Relaxed crystal structures

CsAu3S2 (P-3m1), relaxed in r2SCAN+rVV10:
{"group": "P-3m1", "cell": {"a": 6.275, "c": 4.927}, "sites": [["Cs", "1b", 0, 0, 0.5], ["Au", "3e", 0.5, 0, 0], ["S", "2d", "1/3", "2/3", 0.2968]]}

CsNaS2 (P63/mmc), relaxed in r2SCAN+rVV10:
{"group": "P6_3/mmc", "cell": {"a": 4.634, "c": 13.238}, "sites": [["Cs", "2a", 0, 0, 0], ["Na", "2c", "1/3", "2/3", 0.25], ["S", "4f", "1/3", "2/3", 0.6696]]}

CsKS2 (P63/mmc), relaxed in r2SCAN+rVV10:
{"group": "P6_3/mmc", "cell": {"a": 5.135, "c": 12.258}, "sites": [["Cs", "2a", 0, 0, 0], ["K", "2c", "1/3", "2/3", 0.25], ["S", "4f", "1/3", "2/3", 0.6631]]}

CsRbS2 (Pmmn), relaxed in r2SCAN+rVV10:
{"group": "Pmmn", "origin": 1, "cell": {"a": 5.02, "b": 7.092, "c": 8.751}, "sites": [["Rb", "2a", 0, 0, 0.0192], ["Cs", "2a", 0, 0, 0.4826], ["S", "4e", 0, 0.3508, 0.7621]]}

Cs2SeS (Pmc21), relaxed in r2SCAN+rVV10:
{"group": "Pmc2_1", "cell": {"a": 4.523, "b": 10.81, "c": 5.815}, "sites": [["Cs", "2b", 0.5, 0.3949, 0.7], ["Cs", "2b", 0.5, 0.1141, 0.3564], ["S", "2a", 0, 0.3326, 0.139], ["Se", "2a", 0, 0.1663, 0.899]]}
